Relaxed surfaces of Ta3Lu2Sn5Ru8ReOs (P1)

Miller indices refer to the conventional cell with roughly a = 7.8 Å, b = 7.8 Å, c = 6.4 Å, alpha = 65.9°, beta = 65.9°, gamma = 80.4°. A slab's termination, or an adsorbate's site, needn't be the most stable one. Unless it was free, the lattice is the bulk crystal's, which may come from another functional.

A (10-2) slab (10 Lu, 5 Os, 5 Re, 40 Ru, 25 Sn and 15 Ta atoms), relaxed in r2SCAN with the first 20 atoms held:
100
Lattice="7.8625 0 0 2.627 18.4842 0 0 0 24.4217" pbc="T T F"
Ru 2.576 10.221 12.143
Ta 0.012 0.026 12.208
Sn 2.679 1.816 12.184
Re 7.95 2.733 12.214
Lu 5.243 3.702 12.214
Ru 2.557 4.564 12.21
Sn 7.868 5.533 12.214
Ru 5.332 6.532 12.215
Lu 2.626 7.384 12.213
Os 7.795 8.343 12.203
Sn 5.19 9.269 12.249
Ta 7.86 11.063 12.228
Ru 5.287 12.034 12.153
Sn 2.629 12.968 12.233
Ru 7.793 13.803 12.215
Ta 5.247 14.778 12.199
Ru 2.71 15.764 12.22
Sn 7.883 16.606 12.183
Ru 5.291 0.861 12.279
Ru 5.223 17.52 12.278
Sn 7.939 5.394 7.391
Sn 5.23 9.26 7.43
Sn 2.663 1.788 7.463
Lu 2.602 7.423 7.54
Sn 2.559 13.08 7.481
Sn 7.861 16.702 7.512
Lu 7.861 11.055 7.562
Ru 7.785 13.991 7.748
Ta 0.024 0.012 7.83
Ru 5.332 0.977 7.783
Ta 5.258 3.776 7.838
Ru 2.625 4.482 7.835
Re 5.441 6.467 7.822
Os 5.076 12.019 7.846
Ta 5.215 14.723 7.819
Ru 2.647 15.803 7.786
Ru 5.184 17.558 7.786
Ru 7.916 2.728 7.871
Ru 7.618 8.076 7.859
Ru 2.821 10.366 7.857
Os 1.255 0.94 9.944
Ru 3.895 2.823 9.877
Ta 1.306 3.694 9.92
Ru 6.584 4.637 9.883
Ru 1.229 6.404 9.901
Ru 3.993 8.365 9.914
Sn 1.321 9.208 9.862
Sn 6.635 12.879 9.916
Lu 9.17 14.792 9.933
Ru 6.489 15.652 9.949
Lu 6.575 18.474 9.926
Sn 6.502 1.88 10.008
Sn 3.89 5.599 9.962
Ta 6.53 7.403 9.987
Ru 6.542 10.119 9.992
Ta 3.941 11.1 9.963
Ru 9.212 11.95 9.99
Re 4.022 13.844 9.957
Sn 3.955 16.632 9.98
Ru 9.27 17.634 9.953
Ru 1.344 0.94 14.442
Ta 1.329 3.67 14.449
Sn 1.368 9.213 14.423
Sn 6.551 12.924 14.446
Ru 9.143 17.618 14.44
Ta 6.547 18.47 14.433
Ru 3.885 2.706 14.522
Ru 6.644 4.674 14.519
Sn 3.991 5.487 14.457
Ru 1.293 6.447 14.534
Ta 6.573 7.394 14.513
Ru 3.969 8.255 14.549
Re 6.629 10.132 14.482
Lu 3.924 11.1 14.5
Ru 9.106 11.946 14.47
Ru 4.029 13.933 14.476
Lu 9.19 14.78 14.494
Os 6.49 15.733 14.472
Sn 3.86 16.692 14.52
Sn 6.556 1.876 14.557
Ru 5 0.66 16.568
Ru 8.085 2.964 16.569
Os 2.486 4.642 16.562
Ru 5.281 6.603 16.584
Ta 2.626 7.326 16.57
Ru 7.847 8.32 16.566
Ta 7.852 11.054 16.601
Ru 5.318 12.028 16.645
Ru 7.864 13.76 16.632
Ta 5.299 14.849 16.613
Re 5.498 17.567 16.609
Ru 2.561 10.096 16.651
Ru 2.752 15.571 16.688
Lu 7.866 0.045 16.875
Lu 5.258 3.679 16.879
Sn 2.641 12.868 16.907
Sn 2.628 1.879 17.01
Sn 7.841 5.642 17.013
Sn 5.238 9.303 16.954
Sn 7.999 16.449 16.99

A (130) slab (10 Lu, 5 Os, 5 Re, 40 Ru, 25 Sn and 15 Ta atoms), relaxed in r2SCAN with the first 20 atoms held:
100
Lattice="6.4065 0 0 -0.0041 22.6352 0 0 0 24.4474" pbc="T T F"
Lu 3.234 2.238 12.222
Sn 0.027 2.266 12.247
Ru 1.631 4.564 12.154
Ru 4.833 4.562 12.164
Ta 3.251 6.775 12.206
Ru 1.684 9.029 12.165
Os 4.778 9.026 12.164
Sn 0.033 11.294 12.221
Ta 3.222 11.3 12.227
Sn 0.009 15.788 12.153
Ta 3.212 15.79 12.232
Sn 0.02 20.304 12.213
Lu 3.222 20.334 12.218
Ru 1.522 22.607 12.212
Ru 4.929 22.607 12.229
Sn 0.046 6.782 12.283
Re 1.683 13.555 12.293
Ru 4.79 13.551 12.285
Ru 1.625 17.998 12.294
Ru 4.836 18.005 12.288
Sn 0.006 2.179 7.357
Sn 0.012 20.316 7.421
Sn 0.016 6.692 7.524
Sn 0.002 15.918 7.477
Lu 3.223 6.77 7.566
Lu 3.219 11.294 7.574
Sn 0.024 11.413 7.586
Ru 1.607 13.741 7.771
Ru 4.823 13.723 7.782
Ta 3.24 15.847 7.817
Ru 1.694 18.105 7.781
Os 4.764 18.122 7.782
Ta 3.22 20.352 7.837
Re 1.587 22.61 7.798
Ru 4.848 22.609 7.843
Ta 3.183 2.208 7.86
Ru 1.514 4.383 7.871
Ru 4.94 4.389 7.865
Ru 1.4 9.04 7.859
Ru 5.044 9.031 7.865
Os 1.575 2.216 9.888
Ru 4.882 2.231 9.896
Ta 0.013 4.518 9.935
Sn 3.229 4.535 9.936
Sn 3.21 9.012 9.856
Sn 3.219 13.497 9.948
Lu 0.017 13.562 9.942
Ru 4.721 15.826 9.949
Lu 0.033 18.082 9.943
Ru 1.618 20.417 9.876
Ru 4.838 20.407 9.877
Ta 0.024 22.62 9.897
Ru 1.598 6.764 10.008
Re 4.868 6.769 10.005
Ta 0.01 9.012 9.973
Ru 1.646 11.236 10.004
Ru 4.808 11.231 10.007
Ru 1.725 15.829 9.955
Sn 3.227 18.115 10.019
Sn 3.24 22.62 10.024
Sn 3.233 4.463 14.369
Ru 4.821 11.346 14.445
Os 1.592 15.813 14.446
Ru 4.87 15.813 14.442
Sn 3.217 22.559 14.404
Ru 1.732 6.752 14.509
Ru 4.738 6.752 14.507
Lu 0.033 9.027 14.471
Sn 3.233 9.104 14.497
Ru 1.646 11.344 14.454
Ta 0.043 13.563 14.472
Sn 3.237 18.045 14.504
Ta 0.029 18.064 14.516
Ta 0.027 22.571 14.501
Ru 1.632 2.171 14.582
Ru 4.838 2.169 14.593
Lu 0.031 4.492 14.59
Sn 3.245 13.564 14.571
Ru 1.594 20.333 14.56
Re 4.889 20.336 14.568
Ta 3.215 1.984 16.611
Ta 3.22 6.971 16.638
Ru 1.428 13.555 16.578
Ru 5.025 13.55 16.574
Ru 1.524 18.158 16.58
Ru 4.934 18.163 16.595
Ta 3.302 20.343 16.602
Ru 1.544 22.583 16.59
Os 4.916 22.589 16.598
Ru 4.451 4.47 16.747
Ru 1.565 8.9 16.656
Ru 4.908 8.871 16.657
Re 2.014 4.467 16.784
Sn 0.023 11.226 16.899
Lu 3.233 11.287 16.89
Lu 3.224 15.807 16.869
Sn 0.03 15.865 16.926
Sn 0.026 2.318 17.029
Sn 0.042 6.607 16.991
Sn 0.027 20.355 17.101

A (2-12) slab (10 Lu, 5 Os, 5 Re, 40 Ru, 25 Sn and 15 Ta atoms), relaxed in r2SCAN with the first 20 atoms held:
100
Lattice="7.8356 0 0 2.5729 18.5247 0 0 0 24.4448" pbc="T T F"
Ru 2.641 4.584 12.149
Sn 2.596 1.86 12.234
Ru 7.786 2.761 12.166
Ta 5.219 3.717 12.197
Sn 7.848 5.579 12.209
Lu 2.584 7.419 12.231
Sn 5.166 9.212 12.22
Os 2.574 10.278 12.219
Ta 7.788 11.126 12.225
Re 5.188 11.961 12.232
Sn 2.612 13.043 12.236
Ru 7.843 13.846 12.161
Lu 5.189 14.836 12.22
Ru 2.528 15.824 12.159
Sn 7.755 16.663 12.23
Ta 7.827 0.012 12.256
Ru 5.248 0.951 12.296
Ru 5.238 6.431 12.294
Ru 7.771 8.401 12.296
Ru 5.138 17.656 12.288
Sn 2.617 12.857 7.365
Sn 7.742 16.778 7.445
Sn 2.59 1.864 7.541
Sn 7.8 5.566 7.455
Sn 5.242 9.21 7.529
Lu 7.815 11.147 7.563
Lu 10.385 18.522 7.551
Ru 5.127 1.022 7.794
Ta 5.234 3.714 7.843
Ru 5.159 6.428 7.791
Ta 2.574 7.435 7.846
Ru 7.897 8.242 7.777
Ta 5.15 14.81 7.818
Re 2.421 15.54 7.821
Ru 5.201 17.508 7.762
Ru 7.867 2.898 7.87
Ru 2.575 4.635 7.876
Ru 2.721 10.179 7.869
Ru 5.084 12.006 7.864
Os 8.007 14.081 7.861
Ta 1.284 3.705 9.92
Ru 1.326 6.449 9.884
Lu 6.515 7.425 9.944
Ru 3.848 8.39 9.894
Sn 6.517 12.945 9.938
Ru 3.863 13.881 9.877
Ru 6.503 15.687 9.868
Sn 3.878 16.716 9.944
Ru 1.262 0.975 10.003
Sn 6.52 1.774 9.955
Os 3.917 2.858 9.96
Re 6.507 4.551 9.96
Sn 3.92 5.615 10.004
Sn 9.072 9.298 9.963
Ru 6.478 10.24 10.002
Ta 3.885 11.138 9.96
Ru 9.156 12.07 9.997
Ta 9.117 14.833 9.999
Ru 9.125 17.542 9.99
Lu 6.476 18.518 9.957
Ru 9.134 12.006 14.441
Ta 3.897 0.009 14.532
Re 1.274 0.852 14.5
Sn 6.513 1.953 14.503
Ru 3.938 2.743 14.457
Lu 1.292 3.736 14.49
Ru 6.476 4.707 14.456
Sn 3.891 5.529 14.504
Ta 6.512 7.43 14.463
Sn 9.085 9.307 14.518
Ru 6.451 10.163 14.467
Ta 3.889 11.11 14.498
Sn 6.531 12.943 14.476
Lu 9.092 14.833 14.505
Sn 3.855 16.635 14.451
Os 9.092 17.687 14.484
Ru 1.274 6.563 14.575
Ru 3.904 8.364 14.573
Ru 3.921 13.862 14.561
Ru 6.454 15.795 14.567
Ta 7.824 0.027 16.609
Ru 5.174 0.802 16.572
Os 5.357 6.688 16.586
Ta 2.576 7.419 16.627
Re 7.635 8.162 16.641
Ru 2.673 10.216 16.593
Ru 5.043 12.066 16.581
Ta 5.191 14.806 16.606
Ru 5.2 17.591 16.591
Ru 7.902 2.696 16.664
Ru 2.549 4.718 16.681
Ru 7.717 13.989 16.659
Ru 2.616 15.799 16.658
Sn 2.61 1.838 16.91
Lu 5.2 3.739 16.898
Lu 7.778 11.113 16.895
Sn 2.525 13.028 16.922
Sn 7.839 5.452 17.005
Sn 7.812 16.662 17.001
Sn 5.141 9.357 17.072

A (3-10) slab (10 Lu, 5 Os, 5 Re, 40 Ru, 25 Sn and 15 Ta atoms), relaxed in r2SCAN with the first 20 atoms held:
100
Lattice="6.4065 0 0 -0.0583 22.6657 0 0 0 24.4412" pbc="T T F"
Ru 1.58 6.753 12.147
Sn 3.196 0.035 12.19
Lu 6.399 0.03 12.22
Sn 3.196 4.56 12.234
Ta 6.385 4.555 12.239
Ru 4.791 6.759 12.155
Lu -0.023 9.092 12.232
Ru 1.625 11.415 12.232
Os 4.72 11.417 12.229
Ta 6.352 13.615 12.202
Sn 3.15 13.694 12.201
Ru 1.454 15.902 12.229
Ru 4.861 15.885 12.23
Sn 3.173 18.098 12.249
Ta -0.028 18.175 12.241
Re 1.602 20.354 12.232
Ru 4.71 20.362 12.227
Ru 1.596 2.361 12.294
Ru 4.797 2.351 12.292
Sn 3.176 9.068 12.26
Sn 3.206 0.122 7.434
Sn 3.215 4.372 7.417
Sn 3.167 9.085 7.496
Sn 3.169 13.629 7.47
Lu -0.024 9.061 7.554
Sn 3.166 18.099 7.574
Lu -0.046 18.19 7.56
Ru 1.494 2.268 7.804
Ru 4.902 2.261 7.802
Ta 0.023 4.585 7.844
Re 1.772 6.663 7.813
Ru 4.606 6.69 7.849
Ta 6.344 13.603 7.848
Ru 4.769 15.75 7.796
Ru 1.559 15.76 7.791
Ta 6.325 22.63 7.838
Ru 1.692 11.416 7.883
Ru 4.662 11.406 7.876
Ru 1.707 20.495 7.852
Os 4.61 20.511 7.861
Lu 3.199 2.291 9.942
Sn 6.368 6.916 9.915
Ru 1.667 9.066 9.931
Ru 4.678 9.088 9.928
Sn -0.041 15.935 9.941
Ru 1.537 22.636 9.881
Ru 4.752 22.636 9.886
Sn 6.398 2.265 10.027
Os 1.529 4.611 9.954
Ru 4.855 4.594 9.97
Ta 3.178 6.808 9.956
Sn -0.013 11.255 9.961
Ta 3.184 11.364 9.96
Ru 1.51 13.558 9.976
Re 4.836 13.55 9.969
Lu 3.155 15.888 9.951
Ru 1.548 18.202 9.996
Ru 4.769 18.21 10.001
Sn -0.046 20.389 9.965
Ta 3.137 20.398 9.97
Sn 6.386 6.848 14.425
Ru 4.768 13.566 14.449
Ru 1.698 0.025 14.528
Ru 4.705 0.037 14.525
Sn 0.014 2.204 14.531
Ta 3.202 2.308 14.498
Ru 1.538 4.517 14.489
Re 4.857 4.509 14.498
Lu 3.174 6.836 14.51
Ta 3.172 11.377 14.488
Sn 6.371 11.394 14.511
Ru 1.559 13.563 14.452
Sn 6.357 15.828 14.51
Lu 3.16 15.904 14.5
Os 1.485 18.219 14.49
Ru 4.826 18.216 14.485
Ta 3.137 20.422 14.491
Sn 6.34 20.536 14.484
Ru 1.568 9.156 14.57
Ru 4.783 9.155 14.568
Ru 1.773 2.393 16.605
Os 4.643 2.411 16.607
Ta 6.354 4.52 16.604
Ta 0.015 9.15 16.629
Re 1.758 11.256 16.641
Ru 4.581 11.282 16.609
Ta -0.043 18.184 16.602
Ru 1.66 20.348 16.574
Ru 4.656 20.355 16.569
Ru 1.476 6.849 16.652
Ru 4.886 6.839 16.651
Ru 4.761 16.023 16.653
Ru 1.548 16.051 16.652
Lu 6.404 0.06 16.899
Lu 6.357 13.607 16.896
Sn 3.148 13.707 16.884
Sn 3.207 0.014 16.955
Sn 3.195 4.703 16.983
Sn 3.197 8.952 17.046
Sn 3.168 18.156 17.013

A (032) slab (10 Lu, 5 Os, 5 Re, 40 Ru, 25 Sn and 15 Ta atoms), relaxed in r2SCAN with the first 20 atoms held:
100
Lattice="7.8394 0 0 2.5933 18.4799 0 0 0 24.4696" pbc="T T F"
Ta 7.822 0.038 12.242
Sn 2.628 1.864 12.238
Os 7.808 2.775 12.169
Ta 5.247 3.692 12.237
Ru 2.656 4.583 12.171
Sn 7.877 5.585 12.232
Lu 2.604 7.413 12.235
Sn 5.176 9.213 12.205
Ru 2.612 10.259 12.24
Ta 7.845 11.116 12.228
Ru 5.232 11.954 12.246
Ru 7.873 13.833 12.176
Lu 5.224 14.802 12.237
Ru 2.561 15.78 12.158
Sn 7.793 16.648 12.247
Re 5.281 0.971 12.31
Ru 5.272 6.437 12.31
Ru 7.79 8.397 12.312
Sn 2.652 12.996 12.27
Ru 5.175 17.627 12.311
Sn 7.83 5.583 7.432
Sn 2.554 12.949 7.428
Sn 2.669 1.912 7.463
Sn 5.219 9.167 7.491
Sn 7.854 16.672 7.518
Lu 0.047 0.015 7.555
Lu 7.803 11.117 7.57
Os 4.792 6.166 7.699
Ru 5.181 0.977 7.787
Ta 5.382 3.532 7.844
Re 2.792 4.76 7.762
Ta 2.494 7.612 7.824
Ru 7.864 8.254 7.787
Ru 5.292 17.5 7.796
Ru 7.973 2.935 7.878
Ru 2.728 10.229 7.889
Ru 5.054 12.016 7.881
Ru 7.856 13.991 7.86
Ta 5.196 14.796 7.862
Ru 2.58 15.607 7.876
Sn 6.552 1.769 9.949
Ru 3.945 2.867 9.95
Ta 1.343 3.721 9.94
Ru 1.33 6.424 9.864
Lu 6.507 7.375 9.913
Ru 3.856 8.374 9.874
Os 3.879 13.864 9.903
Ta 9.137 14.78 9.934
Ru 6.53 15.665 9.903
Lu 3.927 0.009 9.961
Ru 1.293 1.003 10.008
Ru 6.552 4.534 9.955
Sn 9.068 9.292 10.003
Ru 6.481 10.205 10.008
Ta 3.888 11.132 9.972
Re 9.184 12.066 10.007
Sn 6.537 12.909 9.963
Sn 3.92 16.707 9.97
Ru 9.181 17.526 10.01
Sn 3.951 5.592 10.111
Sn 3.868 16.609 14.364
Ta 3.913 0.029 14.548
Ru 1.302 0.868 14.527
Sn 6.526 1.964 14.519
Ru 3.944 2.75 14.48
Lu 1.314 3.729 14.507
Ru 6.497 4.696 14.458
Sn 3.912 5.528 14.513
Ta 6.53 7.431 14.544
Sn 1.308 9.302 14.517
Os 6.497 10.161 14.468
Ta 3.938 11.08 14.507
Ru 9.188 12.007 14.469
Sn 6.601 12.933 14.482
Lu 9.157 14.836 14.544
Ru 9.132 17.678 14.534
Ru 1.304 6.548 14.575
Re 3.964 8.36 14.582
Ru 3.978 13.842 14.595
Ru 6.492 15.8 14.615
Ta 7.707 0.206 16.643
Ru 5.143 0.84 16.607
Ru 5.268 6.602 16.613
Ta 2.658 7.449 16.624
Ru 7.807 8.238 16.607
Ru 2.769 10.241 16.603
Ru 5.104 11.984 16.586
Ru 7.904 2.753 16.671
Ru 2.547 4.697 16.683
Ru 7.821 14.001 16.686
Ta 5.338 14.605 16.657
Os 4.929 17.39 16.675
Re 2.935 15.986 16.802
Lu 5.194 3.731 16.92
Sn 7.834 5.548 16.941
Lu 7.857 11.116 16.892
Sn 2.578 1.793 16.989
Sn 5.263 9.258 17.045
Sn 2.618 13.073 17.023
Sn 7.8 16.671 17.039

A (322) slab (10 Lu, 5 Os, 5 Re, 40 Ru, 25 Sn and 15 Ta atoms), relaxed in r2SCAN with the first 20 atoms held:
100
Lattice="7.8479 0 0 2.6687 18.4872 0 0 0 24.456" pbc="T T F"
Ta 3.939 0.013 12.232
Ru 1.409 1.016 12.223
Os 3.914 2.767 12.162
Ta 1.353 3.735 12.209
Ru 6.598 4.587 12.151
Ru 1.409 6.474 12.231
Lu 6.574 7.425 12.219
Ru 3.88 8.293 12.229
Sn 1.341 9.269 12.236
Ru 6.657 10.257 12.229
Lu 3.964 11.117 12.233
Ru 9.129 12.072 12.241
Sn 6.543 12.98 12.169
Ta 9.183 14.817 12.242
Sn 3.988 16.693 12.201
Ru 9.149 17.537 12.232
Sn 6.569 1.848 12.256
Sn 3.99 5.566 12.283
Ru 3.94 13.948 12.303
Re 6.634 15.769 12.305
Sn 1.348 9.331 7.379
Sn 6.591 1.742 7.513
Sn 3.96 5.547 7.518
Sn 6.547 13.066 7.459
Sn 3.943 16.581 7.477
Lu 1.322 3.73 7.573
Lu 6.58 7.42 7.583
Ta 3.946 0.031 7.843
Ru 1.381 0.782 7.76
Ta 3.918 11.077 7.847
Re 9.145 12.039 7.825
Ru 3.866 13.815 7.777
Ta 9.194 14.79 7.836
Ru 6.62 15.82 7.777
Os 9.177 17.5 7.793
Ru 4.086 2.767 7.861
Ru 6.406 4.467 7.872
Ru 1.526 6.655 7.877
Ru 3.828 8.348 7.884
Ru 6.687 10.369 7.868
Sn 2.563 1.908 9.898
Sn 7.871 5.598 9.895
Ru 5.211 6.444 9.936
Ru 7.972 8.416 9.921
Os 2.625 10.181 9.894
Ta 7.907 11.108 9.944
Ru 5.292 11.989 9.873
Lu 5.269 14.817 9.921
Lu 0.005 0.027 9.954
Ru 5.163 0.958 9.986
Ru 7.842 2.847 10.019
Ta 5.235 3.72 9.956
Re 2.666 4.669 10.019
Ta 2.659 7.403 9.971
Sn 5.319 9.225 9.969
Sn 2.694 12.959 10.038
Ru 7.955 13.866 9.959
Ru 2.583 15.674 9.964
Sn 7.887 16.647 9.998
Ru 5.372 17.652 9.962
Sn 2.646 1.884 14.419
Sn 7.811 5.605 14.4
Os 7.888 13.864 14.449
Ru 2.719 15.693 14.448
Lu 0.055 0.039 14.53
Ru 5.188 0.889 14.516
Ru 7.93 2.873 14.512
Ru 2.571 4.675 14.507
Ta 2.63 7.454 14.51
Sn 5.225 9.32 14.489
Ru 2.581 10.142 14.534
Ta 7.879 11.128 14.495
Ru 5.343 12.107 14.523
Ta 5.308 14.812 14.479
Sn 8.006 16.614 14.529
Ru 5.392 17.576 14.497
Lu 5.234 3.711 14.566
Ru 5.231 6.546 14.584
Re 7.903 8.384 14.573
Sn 2.685 12.943 14.563
Ta 1.225 3.904 16.602
Os 1.366 6.519 16.579
Ta 6.602 7.513 16.615
Ru 3.854 8.187 16.591
Ru 6.694 10.211 16.597
Ru 9.021 11.892 16.582
Ru 4.16 14.087 16.581
Ru 6.477 15.723 16.584
Ta 6.713 18.322 16.622
Ru 6.631 4.736 16.687
Ru 9.199 17.749 16.693
Re 1.583 1.15 16.792
Ru 3.624 2.565 16.766
Lu 3.953 11.133 16.881
Lu 9.243 14.788 16.88
Sn 6.588 1.955 16.978
Sn 3.938 5.458 16.999
Sn 6.592 12.977 16.971
Sn 3.99 16.819 17.018
Sn 1.329 9.212 17.075

A (010) slab (4 Lu, 2 Os, 2 Re, 16 Ru, 10 Sn and 6 Ta atoms), relaxed in r2SCAN with the first 16 atoms held:
40
Lattice="6.4065 0 0 -3.1986 7.153 0 0 0 28.8901" pbc="T T F"
Ru -1.524 4.983 11.878
Os 1.57 4.98 11.877
Ta 0.043 2.858 12.631
Sn 3.244 2.889 12.701
Ru 1.625 0.746 13.292
Ru 4.83 0.745 13.282
Sn 0.027 5.748 14.098
Lu 3.234 5.713 14.083
Ru -1.474 3.566 14.808
Ru 1.526 3.561 14.792
Sn 0.024 1.377 15.522
Lu 3.226 1.407 15.518
Ru -1.57 6.368 16.331
Ru 1.641 6.373 16.323
Sn 3.221 4.227 16.897
Ta 0.017 4.254 16.971
Ru 4.594 3.541 7.924
Ru 1.838 3.559 7.945
Sn 3.219 1.254 8.19
Lu 0.005 1.424 8.236
Ru -1.519 6.426 9.201
Ru 1.559 6.413 9.204
Sn -0.004 4.269 9.71
Ta 3.215 4.322 9.826
Ru 4.796 2.15 10.542
Re 1.663 2.164 10.536
Sn 0.023 0.003 11.185
Ta 3.217 0.032 11.158
Ru 1.597 2.171 17.754
Re 4.889 2.17 17.764
Ta -3.169 7.11 18.398
Sn 0.041 7.109 18.376
Os -1.596 4.917 19.081
Ru 1.671 4.925 19.064
Ta 3.286 2.774 19.751
Sn 0.06 2.849 20.026
Ru 1.591 0.668 20.349
Ru 4.893 0.681 20.358
Lu 0.039 5.783 21.247
Sn 3.243 5.766 21.247

A (111) slab (8 Lu, 4 Os, 4 Re, 32 Ru, 20 Sn and 12 Ta atoms), relaxed in r2SCAN with the first 30 atoms held:
80
Lattice="7.8479 0 0 -2.5789 15.4576 0 0 0 26.0777" pbc="T T F"
Os 5.225 4.856 11.063
Os 3.935 12.585 11.063
Ta 2.664 5.768 11.391
Ta 1.374 13.497 11.391
Ru 0.061 6.599 11.585
Ru -1.228 14.328 11.585
Sn 5.301 7.497 11.998
Sn 4.012 15.226 11.998
Ru 4.01 0.651 12.215
Ru 2.72 8.38 12.215
Lu 1.326 1.564 12.482
Lu 0.037 9.293 12.482
Ru 6.48 2.391 12.747
Ru 5.191 10.12 12.747
Sn 3.941 3.322 13.039
Sn 2.652 11.051 13.039
Ru 1.409 4.269 13.322
Ru 0.12 11.998 13.322
Lu 6.565 5.09 13.578
Lu 5.275 12.819 13.578
Ru 3.881 6 13.866
Ru 2.592 13.729 13.866
Sn 1.295 6.89 14.063
Sn 0.006 14.619 14.063
Ru 7.83 0.047 14.475
Ru 6.54 7.776 14.475
Ta 5.225 0.896 14.671
Ta 3.936 8.625 14.671
Re 2.676 1.788 15.011
Re 1.387 9.517 15.011
Sn 6.57 1.081 7.692
Lu 1.368 2.94 8.147
Lu -0.009 10.637 8.128
Ru 4.159 2.113 8.188
Ru 3.259 9.493 8.268
Sn 3.996 4.816 8.417
Sn 2.674 12.446 8.392
Ru 6.493 3.751 8.627
Ru 5.13 11.411 8.675
Ru 1.444 5.558 9.184
Ru 0.171 13.24 9.159
Ta 5.23 14.015 9.315
Ta 6.507 6.336 9.358
Re 3.923 7.373 9.468
Re 2.698 14.978 9.515
Sn 1.237 8.186 9.623
Sn 2.635 0.443 9.658
Ru 0.012 1.253 10.036
Ru -1.347 8.965 10.001
Ta 5.262 2.198 10.35
Ta 4.004 9.957 10.477
Ru 1.463 10.849 10.548
Ru 2.734 3.171 10.596
Sn 0.072 3.927 10.885
Sn -1.192 11.661 10.883
Sn -0.03 2.722 15.178
Sn -1.289 10.452 15.188
Ru 5.158 3.518 15.507
Ru 3.898 11.219 15.476
Ta 2.593 4.478 15.666
Ta 1.352 12.168 15.734
Ru -1.242 13.127 16.038
Ru 0.071 5.393 16.07
Sn 5.302 6.189 16.401
Sn 3.96 13.925 16.403
Os 2.657 7.07 16.459
Os 1.309 14.842 16.485
Ta 1.352 0.39 16.746
Ta 0.1 8.041 16.711
Ru 6.478 1.124 16.907
Ru 5.207 8.821 16.891
Ru 1.466 2.908 17.428
Ru 0.131 10.602 17.472
Sn 3.962 1.868 17.63
Sn 2.638 9.54 17.642
Ru 3.549 4.608 17.834
Lu 6.523 3.732 17.926
Lu 5.252 11.435 17.92
Ru 2.468 12.224 17.904
Sn 0.083 13.29 18.36

A (211) slab (6 Lu, 3 Os, 3 Re, 24 Ru, 15 Sn and 9 Ta atoms), relaxed in r2SCAN with the first 23 atoms held:
60
Lattice="7.8479 0 0 -3.8898 11.3267 0 0 0 26.1397" pbc="T T F"
Ta 2.649 9.065 11.125
Ru -2.657 8.122 11.318
Sn 0.03 7.289 11.456
Re 2.676 6.405 11.743
Ta 5.225 5.459 11.871
Ru -0.018 4.62 12.105
Sn 2.585 3.645 12.167
Ru 5.171 2.769 12.42
Lu 0.006 1.832 12.602
Ru 2.699 0.989 12.771
Sn 5.231 0.022 12.975
Ru 3.88 10.391 13.164
Lu -1.274 9.538 13.327
Ru 1.409 8.609 13.529
Ru -1.25 6.744 13.828
Sn 3.99 7.73 13.762
Ta 1.353 5.921 14.055
Os 3.914 4.963 14.203
Sn -1.279 4.082 14.479
Ru 1.409 3.259 14.613
Ta 3.939 2.278 14.822
Ru 6.48 1.335 15.015
Sn 1.319 0.502 15.154
Sn 2.595 2.706 7.673
Ru -0.196 3.047 7.769
Re 5.238 1.97 8.21
Sn 1.336 10.504 8.221
Ta 0.087 0.742 8.337
Ru 2.672 0.127 8.514
Lu -1.272 8.591 8.793
Ru 3.812 9.534 8.907
Sn 3.93 6.742 9.125
Ru 1.511 7.95 9.233
Lu 1.294 5.056 9.456
Ru -1.459 5.886 9.64
Ru 3.981 4.02 9.825
Ru 1.318 2.199 10.141
Sn 6.582 3.258 10.144
Ta 3.946 1.356 10.381
Os 6.506 0.441 10.506
Sn -2.537 10.836 10.811
Ru 0.108 10.043 10.894
Re 0.094 10.929 15.438
Ta 2.675 10.03 15.53
Sn -0.019 8.189 15.78
Ru -2.588 9.112 15.806
Ru 2.593 7.281 16.105
Ru 0.182 5.546 16.424
Lu 5.262 6.275 16.492
Ru 5.1 3.42 16.699
Sn 2.655 4.518 16.821
Ru 2.77 1.763 17.063
Lu 0.007 2.738 17.16
Ru 3.914 11.184 17.424
Ta -1.199 10.52 17.629
Sn 5.264 0.917 17.734
Os 1.458 9.5 17.75
Ta 1.264 7.027 18.203
Ru -1.124 8.029 18.197
Sn 4.03 8.623 18.33

A (001) slab (4 Lu, 2 Os, 2 Re, 16 Ru, 10 Sn and 6 Ta atoms), relaxed in r2SCAN with the first 15 atoms held:
40
Lattice="7.8394 0 0 1.3092 7.7527 0 0 0 25.7772" pbc="T T F"
Ta 6.559 4.199 11.144
Ru 7.807 6.604 11.309
Sn 7.8 1.282 11.689
Os 1.281 3.701 11.916
Lu 2.631 6.205 12.206
Ru 2.575 0.985 12.458
Sn 3.94 3.326 12.749
Ru 5.279 5.687 13.028
Lu 5.228 0.446 13.285
Re 6.593 2.961 13.568
Sn 7.898 5.369 13.808
Ru 0.058 0.044 14.177
Ta 1.295 2.455 14.354
Ru 2.639 4.849 14.711
Sn 3.971 7.321 14.888
Lu 4.015 5.93 7.835
Ru 2.781 3.096 7.908
Sn 5.515 3.126 8.16
Re 3.94 0.881 8.333
Ru 6.564 5.519 8.875
Ta 6.417 0.261 9.07
Ru 7.878 2.661 9.357
Sn 1.336 5.116 9.359
Ru 2.585 7.581 9.706
Ta 2.55 2.174 10.121
Ru 3.968 4.526 10.266
Sn 5.167 7.045 10.602
Ru 5.258 1.8 10.788
Ru 3.89 2.085 15.188
Ta 5.283 4.431 15.429
Ru 6.62 6.854 15.753
Sn 6.523 1.606 16.108
Ru 7.898 4.061 16.184
Ta 1.423 6.42 16.452
Ru 1.289 1.172 16.605
Os 3.898 5.893 17.155
Sn 2.479 3.576 17.313
Lu 3.863 0.703 17.64
Ru 5.125 3.377 17.641
Sn 6.566 5.542 18.089
